Relaxed surfaces of Ba2Al2Se5 (Pbca)

Miller indices refer to the conventional cell with roughly a = 12.0 Å, b = 13.3 Å, c = 12.9 Å. A slab's termination, or an adsorbate's site, needn't be the most stable one. Unless it was free, the lattice is the bulk crystal's, which may come from another functional.

A (100) slab (16 Al, 16 Ba and 40 Se atoms), relaxed in r2SCAN+rVV10:
72
Lattice="12.8673 0 0 0 13.3823 0 0 0 27.7949" pbc="T T F"
Se 4.881 0.571 8.106
Se 11.314 6.12 8.106
Ba 9.59 9.105 8.212
Ba 3.156 10.969 8.212
Se 0.075 9.473 8.335
Se 6.509 10.6 8.335
Al 12.846 7.365 9.409
Al 6.412 12.708 9.409
Se 7.891 6.812 9.595
Se 1.457 13.261 9.595
Se 8.264 0.669 9.985
Se 1.83 6.022 9.985
Al 3.569 0.795 10.089
Al 10.003 5.896 10.089
Ba 0.186 2.896 10.392
Ba 6.62 3.796 10.392
Se 3.439 3.004 10.721
Se 9.873 3.687 10.721
Ba 6.315 9.143 11.144
Se 3.033 9.55 11.076
Se 9.466 10.523 11.076
Ba 12.748 10.93 11.144
Se 11.423 7.449 11.562
Se 4.989 12.625 11.562
Al 2.791 7.302 11.736
Al 9.225 12.771 11.736
Se 11.414 0.385 12.233
Se 4.98 6.306 12.233
Se 6.242 2.682 13.44
Se 12.676 4.009 13.44
Al 6.063 0.335 13.474
Al 12.497 6.356 13.474
Ba 9.571 2.678 13.71
Ba 3.138 4.013 13.71
Se 1.798 0.56 13.881
Se 8.232 6.131 13.881
Se 1.798 7.251 13.914
Se 8.232 12.822 13.914
Ba 9.571 9.369 14.085
Ba 3.138 10.705 14.085
Al 6.063 7.026 14.321
Al 12.497 13.048 14.321
Se 6.242 9.374 14.355
Se 12.676 10.7 14.355
Se 11.414 7.077 15.562
Se 4.98 12.997 15.562
Al 2.791 0.611 16.059
Al 9.225 6.08 16.059
Se 11.423 0.757 16.233
Se 4.989 5.934 16.233
Ba 6.315 2.452 16.651
Se 3.033 2.859 16.718
Se 9.466 3.832 16.718
Ba 12.748 4.239 16.651
Se 3.439 9.695 17.074
Se 9.873 10.378 17.074
Ba 0.186 9.587 17.403
Ba 6.62 10.487 17.403
Al 3.569 7.486 17.705
Al 10.003 12.588 17.705
Se 8.264 7.36 17.81
Se 1.83 12.713 17.81
Se 7.891 0.121 18.2
Se 1.457 6.57 18.2
Al 12.846 0.674 18.386
Al 6.412 6.017 18.386
Se 0.075 2.782 19.46
Se 6.509 3.909 19.46
Ba 9.59 2.414 19.583
Ba 3.156 4.277 19.583
Se 4.881 7.262 19.689
Se 11.314 12.812 19.689
